Relaxed structures from a DFT study of interstitial C at the coincidence interface of RhAl(110) with O-terminated α-quartz SiO2(0001)

They can include metastable forms and reference structures, such as a clean host or a free molecule. Learned potentials proposed many of the starting structures, and made any amorphous part.

A slab (Al61CO72Rh61Si30, net moment 0.1 μB), relaxed in r2SCAN with the first 38 atoms held:
225
Lattice="0 8.4245 0 -14.8926 0 0 0 0 36.87" pbc="T T F"
Si -5.125 2.963 15.341
Si -7.641 7.001 15.289
Si -2.621 7.114 15.312
Si -10.2 2.523 15.372
Si -0.187 2.791 15.373
Si -12.622 6.789 15.406
O -1.437 8.027 15.895
O -3.936 3.695 16.121
O -11.61 2.44 16.175
O -14.025 6.661 16.205
O -8.972 6.839 16.205
O -6.437 7.47 16.239
O -1.427 2.673 16.416
O -6.325 2.757 16.416
O -9.073 2.814 16.507
O -14.063 3.468 16.507
O -3.625 6.866 16.564
O -11.574 7.216 16.624
Al -0.347 7.653 17.193
Al -12.498 3.417 17.413
Al -9.851 7.687 17.483
Al -3.614 3.521 17.828
Al -6.742 3.625 17.899
Al -0.682 3.595 17.859
Al -6.664 7.776 17.946
Al -9.608 3.59 18.023
Al -3.731 7.873 18.018
Rh -2.101 1.332 18.122
Al -12.581 7.77 18.12
Rh -14.122 1.272 18.214
Rh -8.294 1.284 18.189
Rh -11.154 1.368 18.217
Rh -5.258 1.433 18.183
Rh -11.219 5.459 18.215
Rh -14.065 5.607 18.196
Rh -8.239 5.644 18.19
Rh -5.18 5.597 18.221
Rh -2.212 5.625 18.195
O -2.749 1.036 6.499
O -8.44 1.5 6.645
O -6.137 5.407 6.628
O -11.154 5.581 6.606
O -4.102 1.057 6.682
O -13.624 1.513 6.816
O -1.945 4.702 6.779
O -10.154 6.409 7.567
O -5.235 6.353 7.574
O -12.614 2.353 7.749
O -7.538 2.225 7.77
Si -8.527 0.997 8.18
Si -3.43 1.279 8.244
Si -6.11 5.149 8.223
Si -11.076 5.219 8.18
Si -2.045 4.264 8.332
Si -13.467 1.124 8.382
O -2.78 2.787 8.406
O -10.401 3.881 8.716
O -7.963 8.016 8.658
O -12.765 8.185 8.821
O -2.747 8.322 8.808
O -5.371 3.91 8.884
O -9.789 1.351 9.118
O -0.625 3.973 9.096
O -2.641 5.586 9.11
O -4.756 1.388 9.219
O -7.347 5.526 9.182
O -12.265 5.624 9.189
O -14.658 1.446 9.415
Si -10.301 2.715 9.815
Si -7.879 6.906 9.822
Si -2.874 7.042 9.807
Si -12.751 6.986 9.907
Si -5.294 2.707 9.957
Si -0.334 2.789 10.14
O -11.739 2.402 10.496
O -9.327 6.581 10.476
O -14.214 6.783 10.521
O -4.344 6.966 10.496
O -6.758 2.419 10.594
O -1.681 2.393 10.93
O -9.271 3.175 10.969
O -1.808 7.322 11.014
O -6.887 7.451 10.974
O -4.261 3.161 11.122
O -11.75 7.338 11.13
O -14.118 3.273 11.211
Si -5.421 7.315 11.644
Si -12.656 2.884 11.743
Si -7.829 2.985 11.664
Si -10.259 7.104 11.69
Si -0.361 7.159 11.69
Si -2.863 2.931 11.886
O -9.689 0.086 12.223
O -7.355 4.411 12.238
O -5.077 0.289 12.392
O -12.022 4.199 12.416
O -14.749 0.049 12.515
O -2.446 4.347 12.542
O -12.723 1.697 12.84
O -0.383 5.97 12.782
O -5.463 6.131 12.751
O -7.978 1.951 12.901
O -10.267 6.045 12.926
O -3.006 1.811 13.031
Si -8.834 0.704 13.44
Si -6.4 4.995 13.406
Si -13.698 0.651 13.589
Si -4.081 0.746 13.585
Si -11.129 4.848 13.581
Si -1.36 4.96 13.559
O -5.506 3.806 14.016
O -0.426 3.776 14.144
O -3.325 7.839 14.069
O -7.843 8.046 14.074
O -10.203 3.737 14.289
O -12.767 7.931 14.273
O -9.878 1.15 14.602
O -7.311 5.573 14.606
O -12.121 5.423 14.739
O -14.468 1.421 14.797
O -4.812 1.446 14.836
O -2.077 5.683 14.8
Al -0.719 1.442 20.144
Al -6.705 1.459 20.129
Al -3.683 1.471 20.08
Rh -2.198 3.542 20.123
Rh -14.129 3.568 20.139
Al -6.682 5.682 20.121
Al -3.688 5.668 20.15
Al -0.729 5.675 20.115
Al -9.662 1.449 20.167
Al -12.64 1.462 20.166
Rh -11.146 3.545 20.183
Rh -8.148 3.574 20.151
Rh -5.181 3.57 20.157
Al -12.635 5.651 20.189
Al -9.667 5.677 20.157
Rh -14.137 7.744 20.195
Rh -11.122 7.768 20.183
Rh -8.162 7.779 20.179
Rh -5.183 7.797 20.16
Rh -2.22 7.801 20.178
Al -12.639 3.562 22.225
Al -9.66 3.569 22.214
Al -6.66 3.573 22.217
Al -3.694 3.567 22.208
Al -0.713 3.567 22.202
Al -12.636 7.777 22.222
Al -9.638 7.781 22.237
Al -6.683 7.788 22.214
Al -3.686 7.792 22.218
Al -0.729 7.778 22.238
Rh -14.125 1.456 22.268
Rh -11.148 1.461 22.285
Rh -8.164 1.482 22.262
Rh -5.178 1.466 22.255
Rh -2.209 1.48 22.275
Rh -14.132 5.673 22.28
Rh -11.142 5.677 22.274
Rh -8.158 5.673 22.263
Rh -5.184 5.691 22.258
Rh -2.206 5.668 22.262
Al -6.67 1.476 24.343
Rh -14.121 3.576 24.345
Rh -11.138 3.58 24.342
Rh -8.168 3.579 24.333
Rh -5.187 3.581 24.332
Al -6.68 5.685 24.346
Al -3.701 5.68 24.349
Rh -11.138 7.788 24.344
Rh -8.16 7.797 24.338
Rh -5.19 7.793 24.347
Al -12.644 1.467 24.374
Al -9.652 1.472 24.355
Al -3.688 1.476 24.374
Al -0.72 1.469 24.361
Rh -2.207 3.584 24.356
Al -12.631 5.681 24.355
Al -9.645 5.684 24.352
Al -0.719 5.68 24.37
Rh -14.125 7.784 24.36
Rh -2.211 7.784 24.365
Rh -14.125 1.469 26.449
Rh -11.134 1.475 26.418
Rh -8.165 1.476 26.407
Rh -5.196 1.504 26.424
Al -12.604 3.566 26.449
Rh -14.103 5.674 26.435
Rh -11.133 5.684 26.416
Rh -8.166 5.688 26.409
Rh -5.199 5.657 26.416
Rh -2.19 1.485 26.468
Al -9.648 3.581 26.478
Al -6.714 3.582 26.452
Al -3.708 3.568 26.469
Al -0.706 3.561 26.462
Rh -2.221 5.661 26.451
Al -12.596 7.791 26.457
Al -9.646 7.792 26.473
Al -6.687 7.793 26.47
Al -3.738 7.797 26.456
Al -0.711 7.81 26.489
Rh -11.15 3.572 28.47
Rh -8.159 3.585 28.473
Rh -5.209 3.577 28.527
Rh -14.151 3.716 28.547
Al -0.714 5.757 28.546
Rh -14.068 7.715 28.497
Rh -2.239 7.731 28.496
Rh -11.123 7.809 28.474
Rh -8.17 7.8 28.468
Rh -5.229 7.811 28.457
Al -3.674 1.412 28.556
Al -12.671 1.475 28.592
Al -9.638 1.481 28.637
Al -9.642 5.692 28.638
Al -3.779 5.774 28.579
Al -6.711 1.469 28.657
Rh -2.219 3.692 28.657
Al -12.546 5.703 28.662
Al -6.708 5.708 28.656
Rh -0.684 1.471 28.946
C -0.631 3.107 29.724
Al -0.701 7.952 30.353
Al -3.901 3.645 30.464

A slab (Al61CO72Rh61Si30, net moment 0.1 μB), relaxed in r2SCAN with the first 38 atoms held:
225
Lattice="0 8.4245 0 -14.8926 0 0 0 0 36.87" pbc="T T F"
Si -5.125 2.963 15.341
Si -7.641 7.001 15.289
Si -2.621 7.114 15.312
Si -10.2 2.523 15.372
Si -0.187 2.791 15.373
Si -12.622 6.789 15.406
O -1.437 8.027 15.895
O -3.936 3.695 16.121
O -11.61 2.44 16.175
O -14.025 6.661 16.205
O -8.972 6.839 16.205
O -6.437 7.47 16.239
O -1.427 2.673 16.416
O -6.325 2.757 16.416
O -9.073 2.814 16.507
O -14.063 3.468 16.507
O -3.625 6.866 16.564
O -11.574 7.216 16.624
Al -0.347 7.653 17.193
Al -12.498 3.417 17.413
Al -9.851 7.687 17.483
Al -3.614 3.521 17.828
Al -6.742 3.625 17.899
Al -0.682 3.595 17.859
Al -6.664 7.776 17.946
Al -9.608 3.59 18.023
Al -3.731 7.873 18.018
Rh -2.101 1.332 18.122
Al -12.581 7.77 18.12
Rh -14.122 1.272 18.214
Rh -8.294 1.284 18.189
Rh -11.154 1.368 18.217
Rh -5.258 1.433 18.183
Rh -11.219 5.459 18.215
Rh -14.065 5.607 18.196
Rh -8.239 5.644 18.19
Rh -5.18 5.597 18.221
Rh -2.212 5.625 18.195
O -2.739 1.038 6.5
O -8.44 1.5 6.644
O -6.134 5.413 6.628
O -11.152 5.584 6.607
O -4.093 1.056 6.679
O -13.622 1.514 6.815
O -1.943 4.705 6.779
O -10.153 6.412 7.568
O -5.233 6.358 7.577
O -12.613 2.355 7.749
O -7.539 2.226 7.768
Si -8.527 0.999 8.179
Si -3.427 1.281 8.244
Si -11.075 5.221 8.181
Si -6.109 5.152 8.223
Si -2.044 4.266 8.332
Si -13.466 1.126 8.382
O -2.779 2.789 8.407
O -10.401 3.883 8.717
O -7.963 8.018 8.658
O -12.763 8.187 8.821
O -2.746 8.324 8.81
O -5.371 3.913 8.883
O -9.789 1.353 9.118
O -0.624 3.975 9.097
O -2.641 5.587 9.111
O -4.756 1.39 9.215
O -7.347 5.528 9.181
O -12.265 5.626 9.189
O -14.657 1.448 9.415
Si -10.301 2.716 9.815
Si -7.879 6.907 9.821
Si -2.874 7.043 9.808
Si -12.751 6.988 9.907
Si -5.294 2.708 9.955
Si -0.333 2.79 10.14
O -11.739 2.402 10.496
O -9.328 6.582 10.476
O -14.214 6.784 10.52
O -4.344 6.967 10.496
O -6.757 2.42 10.592
O -1.681 2.394 10.93
O -9.271 3.176 10.969
O -1.809 7.323 11.016
O -6.888 7.451 10.974
O -4.26 3.161 11.12
O -11.75 7.339 11.13
O -14.118 3.274 11.211
Si -5.422 7.315 11.645
Si -12.655 2.884 11.743
Si -7.829 2.985 11.664
Si -10.259 7.104 11.69
Si -0.36 7.159 11.691
Si -2.863 2.931 11.886
O -9.689 0.086 12.223
O -7.355 4.411 12.237
O -5.078 0.289 12.392
O -12.022 4.199 12.415
O -14.748 0.05 12.515
O -2.445 4.347 12.542
O -12.723 1.698 12.84
O -0.383 5.97 12.782
O -5.463 6.132 12.751
O -7.977 1.951 12.9
O -10.267 6.045 12.927
O -3.006 1.811 13.03
Si -8.833 0.705 13.44
Si -6.4 4.995 13.406
Si -13.698 0.652 13.59
Si -4.081 0.746 13.585
Si -11.129 4.848 13.581
Si -1.36 4.96 13.558
O -5.506 3.806 14.016
O -0.426 3.775 14.144
O -3.324 7.839 14.069
O -7.843 8.046 14.074
O -10.203 3.737 14.289
O -12.767 7.931 14.273
O -9.878 1.15 14.602
O -7.311 5.573 14.606
O -12.121 5.423 14.739
O -14.468 1.421 14.797
O -4.811 1.446 14.836
O -2.077 5.683 14.799
Al -0.719 1.443 20.144
Al -6.704 1.459 20.133
Al -3.684 1.47 20.082
Rh -2.199 3.541 20.118
Rh -14.127 3.568 20.136
Al -6.683 5.681 20.123
Al -3.69 5.666 20.149
Al -0.729 5.673 20.114
Al -9.66 1.449 20.169
Al -12.64 1.462 20.167
Rh -11.143 3.545 20.185
Rh -8.149 3.573 20.155
Rh -5.184 3.569 20.158
Al -12.634 5.65 20.189
Al -9.665 5.677 20.159
Rh -14.137 7.744 20.191
Rh -11.12 7.767 20.183
Rh -8.162 7.779 20.181
Rh -5.184 7.796 20.16
Rh -2.22 7.8 20.172
Al -12.64 3.561 22.226
Al -9.659 3.567 22.223
Al -6.659 3.57 22.224
Al -3.693 3.564 22.209
Al -0.714 3.565 22.2
Al -12.636 7.777 22.219
Al -9.638 7.779 22.241
Al -6.683 7.786 22.218
Al -3.686 7.792 22.215
Al -0.729 7.779 22.232
Rh -14.125 1.458 22.261
Rh -11.146 1.46 22.285
Rh -8.164 1.479 22.268
Rh -5.179 1.464 22.256
Rh -2.21 1.483 22.266
Rh -14.132 5.672 22.271
Rh -11.141 5.675 22.274
Rh -8.158 5.671 22.268
Rh -5.185 5.689 22.258
Rh -2.207 5.665 22.25
Rh -14.123 3.574 24.339
Rh -11.142 3.577 24.348
Rh -8.165 3.574 24.345
Rh -5.184 3.574 24.337
Rh -2.206 3.58 24.348
Al -12.632 5.68 24.349
Al -3.698 5.679 24.346
Rh -14.122 7.787 24.338
Rh -11.138 7.785 24.344
Rh -8.163 7.792 24.345
Rh -5.191 7.791 24.346
Rh -2.214 7.794 24.337
Al -12.645 1.466 24.374
Al -9.654 1.471 24.363
Al -6.667 1.472 24.352
Al -3.683 1.476 24.38
Al -0.723 1.47 24.367
Al -9.648 5.678 24.357
Al -6.678 5.679 24.352
Al -0.722 5.683 24.358
Rh -14.124 1.451 26.438
Rh -11.136 1.47 26.421
Rh -8.164 1.47 26.416
Rh -5.193 1.494 26.434
Rh -14.1 5.697 26.401
Rh -11.137 5.681 26.416
Rh -8.172 5.681 26.415
Rh -5.202 5.653 26.41
Rh -2.216 5.688 26.395
Rh -2.193 1.47 26.462
Al -12.632 3.569 26.464
Al -9.652 3.575 26.48
Al -6.697 3.575 26.471
Al -3.694 3.577 26.493
Al -0.701 3.563 26.476
Al -12.609 7.794 26.457
Al -9.655 7.787 26.479
Al -6.687 7.786 26.467
Al -3.727 7.786 26.457
Al -0.711 7.806 26.474
Rh -14.089 3.63 28.444
Rh -11.144 3.562 28.468
Rh -8.168 3.571 28.478
Rh -2.219 3.713 28.529
Al -0.679 5.665 28.548
Rh -14.102 7.73 28.489
Rh -2.207 7.677 28.472
Rh -11.146 7.792 28.474
Rh -8.171 7.791 28.47
Rh -5.241 7.767 28.451
Al -3.707 1.326 28.603
Al -12.705 1.464 28.635
Al -9.656 1.463 28.626
Rh -5.201 3.586 28.551
Al -12.601 5.672 28.635
Al -9.663 5.683 28.624
Al -6.708 5.683 28.643
Al -3.76 5.725 28.622
Al -6.685 1.465 28.651
Rh -0.737 1.554 29.03
C -2.247 2.243 29.914
Al -0.717 7.987 30.344
Al -3.822 3.278 30.485

A slab (Al61CO72Rh61Si30, net moment 0.2 μB), relaxed in r2SCAN with the first 38 atoms held:
225
Lattice="0 8.4245 0 -14.8926 0 0 0 0 36.87" pbc="T T F"
Si -5.125 2.963 15.341
Si -7.641 7.001 15.289
Si -2.621 7.114 15.312
Si -10.2 2.523 15.372
Si -0.187 2.791 15.373
Si -12.622 6.789 15.406
O -1.437 8.027 15.895
O -3.936 3.695 16.121
O -11.61 2.44 16.175
O -14.025 6.661 16.205
O -8.972 6.839 16.205
O -6.437 7.47 16.239
O -1.427 2.673 16.416
O -6.325 2.757 16.416
O -9.073 2.814 16.507
O -14.063 3.468 16.507
O -3.625 6.866 16.564
O -11.574 7.216 16.624
Al -0.347 7.653 17.193
Al -12.498 3.417 17.413
Al -9.851 7.687 17.483
Al -3.614 3.521 17.828
Al -6.742 3.625 17.899
Al -0.682 3.595 17.859
Al -6.664 7.776 17.946
Al -9.608 3.59 18.023
Al -3.731 7.873 18.018
Rh -2.101 1.332 18.122
Al -12.581 7.77 18.12
Rh -14.122 1.272 18.214
Rh -8.294 1.284 18.189
Rh -11.154 1.368 18.217
Rh -5.258 1.433 18.183
Rh -11.219 5.459 18.215
Rh -14.065 5.607 18.196
Rh -8.239 5.644 18.19
Rh -5.18 5.597 18.221
Rh -2.212 5.625 18.195
O -2.749 1.035 6.499
O -8.44 1.5 6.645
O -6.136 5.408 6.628
O -11.153 5.582 6.606
O -4.102 1.056 6.682
O -13.623 1.513 6.816
O -1.945 4.703 6.779
O -10.154 6.41 7.567
O -5.233 6.353 7.574
O -12.614 2.353 7.749
O -7.538 2.224 7.77
Si -8.527 0.997 8.18
Si -3.429 1.279 8.244
Si -6.11 5.149 8.223
Si -11.075 5.219 8.18
Si -2.045 4.264 8.332
Si -13.467 1.124 8.382
O -2.779 2.787 8.406
O -10.401 3.881 8.716
O -7.963 8.016 8.658
O -12.765 8.184 8.82
O -2.748 8.321 8.808
O -5.372 3.91 8.884
O -9.789 1.351 9.119
O -0.624 3.973 9.095
O -2.642 5.586 9.11
O -4.756 1.388 9.219
O -7.346 5.526 9.182
O -12.265 5.624 9.19
O -14.658 1.446 9.415
Si -10.3 2.715 9.815
Si -7.878 6.906 9.822
Si -2.874 7.041 9.807
Si -12.751 6.986 9.907
Si -5.294 2.707 9.957
Si -0.334 2.789 10.14
O -11.739 2.402 10.496
O -9.327 6.581 10.476
O -14.213 6.782 10.521
O -4.344 6.966 10.496
O -6.757 2.419 10.594
O -1.681 2.394 10.93
O -9.271 3.175 10.969
O -1.808 7.322 11.014
O -6.887 7.451 10.974
O -4.26 3.161 11.122
O -11.75 7.338 11.129
O -14.118 3.273 11.21
Si -5.421 7.315 11.644
Si -12.656 2.884 11.743
Si -7.829 2.985 11.665
Si -10.259 7.104 11.69
Si -0.36 7.159 11.69
Si -2.863 2.931 11.886
O -9.689 0.086 12.223
O -7.355 4.411 12.238
O -5.077 0.289 12.391
O -12.023 4.199 12.415
O -14.748 0.049 12.514
O -2.445 4.347 12.542
O -12.723 1.697 12.84
O -0.383 5.97 12.783
O -5.463 6.132 12.751
O -7.978 1.952 12.901
O -10.267 6.045 12.926
O -3.006 1.811 13.031
Si -8.834 0.704 13.44
Si -6.4 4.995 13.406
Si -13.698 0.651 13.589
Si -4.081 0.746 13.585
Si -11.129 4.848 13.581
Si -1.36 4.96 13.559
O -5.506 3.806 14.016
O -0.426 3.776 14.144
O -3.324 7.839 14.069
O -7.843 8.046 14.074
O -10.203 3.737 14.289
O -12.768 7.931 14.273
O -9.878 1.15 14.602
O -7.311 5.573 14.606
O -12.121 5.423 14.739
O -14.468 1.421 14.796
O -4.812 1.446 14.835
O -2.077 5.683 14.8
Al -0.72 1.442 20.146
Al -6.702 1.459 20.128
Al -3.681 1.471 20.082
Rh -2.197 3.542 20.126
Rh -14.134 3.568 20.142
Rh -8.147 3.574 20.147
Al -6.679 5.682 20.12
Al -0.73 5.674 20.119
Al -9.663 1.449 20.165
Al -12.644 1.462 20.167
Rh -11.15 3.545 20.18
Rh -5.177 3.57 20.156
Al -12.639 5.651 20.191
Al -9.669 5.678 20.155
Al -3.685 5.668 20.152
Rh -14.14 7.744 20.196
Rh -11.124 7.767 20.181
Rh -8.162 7.779 20.175
Rh -5.181 7.797 20.159
Rh -2.219 7.8 20.18
Al -12.648 3.562 22.227
Al -9.662 3.569 22.201
Al -6.655 3.573 22.21
Al -3.686 3.567 22.217
Al -0.716 3.567 22.215
Al -12.641 7.776 22.222
Al -9.641 7.781 22.232
Al -6.679 7.789 22.21
Al -3.683 7.791 22.222
Al -0.73 7.776 22.246
Rh -14.129 1.455 22.27
Rh -11.151 1.46 22.278
Rh -8.163 1.482 22.255
Rh -5.174 1.467 22.251
Rh -2.207 1.478 22.28
Rh -14.137 5.674 22.285
Rh -11.146 5.678 22.27
Rh -8.157 5.674 22.254
Rh -5.179 5.691 22.256
Rh -2.204 5.668 22.27
Al -9.655 1.47 24.344
Al -6.665 1.473 24.335
Rh -11.134 3.581 24.326
Rh -8.169 3.58 24.312
Rh -5.188 3.582 24.327
Al -9.646 5.687 24.338
Al -6.678 5.688 24.335
Rh -11.142 7.787 24.337
Rh -8.159 7.798 24.325
Rh -5.185 7.793 24.341
Al -12.646 1.468 24.372
Al -3.688 1.478 24.38
Al -0.721 1.472 24.378
Rh -14.125 3.574 24.352
Rh -2.204 3.582 24.374
Al -12.639 5.68 24.358
Al -3.693 5.675 24.364
Al -0.721 5.672 24.401
Rh -14.126 7.783 24.363
Rh -2.212 7.78 24.375
Rh -14.116 1.465 26.44
Rh -11.126 1.47 26.404
Rh -8.166 1.471 26.388
Rh -5.206 1.498 26.418
Al -12.573 3.568 26.417
Al -9.632 3.581 26.442
Al -6.733 3.583 26.413
Rh -14.097 5.67 26.447
Rh -11.124 5.694 26.4
Rh -8.169 5.698 26.389
Rh -5.212 5.669 26.404
Rh -2.2 1.484 26.462
Al -3.738 3.569 26.491
Rh -2.223 5.64 26.482
Al -12.603 7.793 26.468
Al -9.648 7.795 26.454
Al -6.685 7.796 26.459
Al -3.73 7.794 26.473
Al -0.713 7.799 26.504
Al -0.691 3.548 26.562
Rh -11.053 3.575 28.429
Rh -8.168 3.588 28.441
Rh -5.36 3.585 28.491
Rh -13.824 3.687 28.539
Rh -14.1 7.714 28.497
Rh -2.205 7.715 28.503
Rh -11.109 7.821 28.465
Rh -8.174 7.803 28.451
Rh -5.239 7.818 28.456
Al -12.665 1.445 28.625
Al -3.671 1.388 28.58
Al -9.629 1.489 28.62
Al -0.696 5.622 28.601
Al -9.63 5.69 28.625
Al -3.822 5.791 28.6
Al -6.726 1.468 28.658
Rh -2.537 3.658 28.725
Al -6.727 5.716 28.658
Al -12.497 5.751 28.673
Rh -0.692 1.615 28.913
C -0.683 3.484 29.204
Al -0.694 8.096 30.335
Al -4.176 3.591 30.489

A slab (Al61CO72Rh61Si30, net moment 2.2 μB), relaxed in r2SCAN with the first 38 atoms held:
225
Lattice="0 8.4245 0 -14.8926 0 0 0 0 36.87" pbc="T T F"
Si -5.125 2.963 15.341
Si -7.641 7.001 15.289
Si -2.621 7.114 15.312
Si -10.2 2.523 15.372
Si -0.187 2.791 15.373
Si -12.622 6.789 15.406
O -1.437 8.027 15.895
O -3.936 3.695 16.121
O -11.61 2.44 16.175
O -14.025 6.661 16.205
O -8.972 6.839 16.205
O -6.437 7.47 16.239
O -1.427 2.673 16.416
O -6.325 2.757 16.416
O -9.073 2.814 16.507
O -14.063 3.468 16.507
O -3.625 6.866 16.564
O -11.574 7.216 16.624
Al -0.347 7.653 17.193
Al -12.498 3.417 17.413
Al -9.851 7.687 17.483
Al -3.614 3.521 17.828
Al -6.742 3.625 17.899
Al -0.682 3.595 17.859
Al -6.664 7.776 17.946
Al -9.608 3.59 18.023
Al -3.731 7.873 18.018
Rh -2.101 1.332 18.122
Al -12.581 7.77 18.12
Rh -14.122 1.272 18.214
Rh -8.294 1.284 18.189
Rh -11.154 1.368 18.217
Rh -5.258 1.433 18.183
Rh -11.219 5.459 18.215
Rh -14.065 5.607 18.196
Rh -8.239 5.644 18.19
Rh -5.18 5.597 18.221
Rh -2.212 5.625 18.195
O -2.749 1.038 6.499
O -8.439 1.5 6.645
O -6.136 5.408 6.628
O -11.154 5.582 6.606
O -4.102 1.055 6.682
O -13.623 1.513 6.815
O -1.944 4.702 6.778
O -10.154 6.41 7.567
O -5.234 6.354 7.575
O -12.614 2.353 7.749
O -7.538 2.224 7.77
Si -8.527 0.997 8.18
Si -3.43 1.279 8.244
Si -6.11 5.149 8.224
Si -11.075 5.219 8.18
Si -2.045 4.264 8.332
Si -13.467 1.124 8.382
O -2.78 2.787 8.406
O -10.401 3.881 8.716
O -7.963 8.016 8.658
O -12.765 8.185 8.82
O -2.747 8.322 8.807
O -5.371 3.91 8.884
O -9.788 1.351 9.119
O -0.625 3.973 9.096
O -2.641 5.586 9.11
O -4.756 1.388 9.219
O -7.347 5.526 9.182
O -12.265 5.624 9.19
O -14.658 1.446 9.415
Si -10.3 2.715 9.815
Si -7.878 6.906 9.822
Si -2.874 7.042 9.807
Si -12.751 6.986 9.907
Si -5.294 2.707 9.957
Si -0.334 2.789 10.14
O -11.739 2.402 10.496
O -9.327 6.581 10.476
O -14.214 6.783 10.521
O -4.344 6.966 10.496
O -6.757 2.419 10.594
O -1.681 2.393 10.93
O -9.271 3.175 10.969
O -1.808 7.322 11.014
O -6.887 7.451 10.974
O -4.261 3.161 11.122
O -11.75 7.338 11.13
O -14.118 3.273 11.211
Si -5.421 7.315 11.644
Si -12.656 2.884 11.743
Si -7.829 2.985 11.665
Si -10.259 7.104 11.69
Si -0.361 7.159 11.69
Si -2.863 2.931 11.886
O -9.689 0.086 12.223
O -7.355 4.411 12.238
O -5.077 0.289 12.391
O -12.023 4.199 12.415
O -14.748 0.049 12.514
O -2.445 4.347 12.542
O -12.723 1.697 12.84
O -0.383 5.97 12.783
O -5.463 6.132 12.751
O -7.978 1.952 12.901
O -10.267 6.045 12.926
O -3.006 1.811 13.031
Si -8.834 0.704 13.44
Si -6.4 4.995 13.406
Si -13.698 0.651 13.589
Si -4.081 0.746 13.585
Si -11.129 4.848 13.581
Si -1.36 4.96 13.559
O -5.506 3.806 14.016
O -0.426 3.776 14.144
O -3.325 7.839 14.069
O -7.843 8.046 14.074
O -10.203 3.737 14.289
O -12.767 7.931 14.273
O -9.878 1.15 14.602
O -7.311 5.573 14.606
O -12.121 5.423 14.739
O -14.468 1.421 14.796
O -4.812 1.446 14.835
O -2.077 5.683 14.8
Al -0.719 1.442 20.144
Al -6.705 1.459 20.129
Al -3.683 1.471 20.08
Rh -2.198 3.542 20.123
Rh -14.129 3.568 20.139
Al -6.682 5.682 20.121
Al -3.688 5.668 20.15
Al -0.729 5.674 20.115
Al -9.662 1.449 20.167
Al -12.64 1.462 20.167
Rh -11.146 3.545 20.183
Rh -8.148 3.574 20.151
Rh -5.181 3.569 20.156
Al -12.635 5.651 20.189
Al -9.667 5.677 20.157
Rh -14.137 7.744 20.196
Rh -11.122 7.768 20.184
Rh -8.162 7.779 20.178
Rh -5.183 7.797 20.16
Rh -2.22 7.801 20.178
Al -12.639 3.562 22.226
Al -9.66 3.569 22.214
Al -6.661 3.573 22.217
Al -3.694 3.566 22.207
Al -0.713 3.566 22.202
Al -12.636 7.776 22.222
Al -9.638 7.781 22.237
Al -6.684 7.788 22.214
Al -3.686 7.791 22.218
Al -0.729 7.777 22.238
Rh -14.125 1.456 22.268
Rh -11.148 1.461 22.285
Rh -8.164 1.481 22.263
Rh -5.178 1.466 22.254
Rh -2.209 1.48 22.275
Rh -14.131 5.673 22.281
Rh -11.142 5.677 22.275
Rh -8.159 5.672 22.263
Rh -5.184 5.691 22.257
Rh -2.206 5.668 22.262
Al -6.67 1.475 24.343
Rh -14.121 3.576 24.346
Rh -11.138 3.58 24.343
Rh -8.168 3.578 24.334
Rh -5.187 3.58 24.331
Al -6.681 5.684 24.346
Al -3.701 5.68 24.349
Rh -11.138 7.787 24.345
Rh -8.16 7.796 24.339
Rh -5.19 7.792 24.346
Al -12.644 1.467 24.375
Al -9.652 1.472 24.355
Al -3.688 1.476 24.373
Al -0.72 1.469 24.361
Rh -2.207 3.584 24.355
Al -12.631 5.681 24.356
Al -9.645 5.683 24.353
Al -0.719 5.68 24.37
Rh -14.125 7.783 24.361
Rh -2.211 7.783 24.365
Rh -14.125 1.469 26.449
Rh -11.134 1.475 26.419
Rh -8.165 1.476 26.408
Rh -5.196 1.504 26.423
Al -12.604 3.566 26.45
Rh -14.103 5.673 26.435
Rh -11.133 5.684 26.417
Rh -8.166 5.688 26.409
Rh -5.199 5.658 26.414
Rh -2.221 5.661 26.45
Rh -2.19 1.484 26.466
Al -9.648 3.58 26.479
Al -6.713 3.582 26.452
Al -3.708 3.568 26.469
Al -0.707 3.56 26.462
Al -12.597 7.791 26.458
Al -9.647 7.792 26.474
Al -6.687 7.793 26.47
Al -3.738 7.797 26.455
Al -0.712 7.81 26.49
Rh -11.151 3.572 28.471
Rh -8.158 3.585 28.473
Rh -5.207 3.577 28.528
Rh -14.153 3.715 28.547
Al -0.715 5.757 28.545
Rh -14.068 7.715 28.497
Rh -2.24 7.73 28.496
Rh -11.123 7.809 28.475
Rh -8.168 7.8 28.468
Rh -5.228 7.811 28.456
Al -3.674 1.413 28.556
Al -12.672 1.474 28.592
Al -9.637 1.48 28.637
Al -9.641 5.691 28.637
Al -3.781 5.773 28.579
Al -6.709 1.469 28.658
Rh -2.221 3.693 28.655
Al -12.546 5.703 28.663
Al -6.706 5.707 28.656
Rh -0.687 1.471 28.946
C -0.634 3.108 29.723
Al -0.701 7.952 30.353
Al -3.902 3.646 30.47
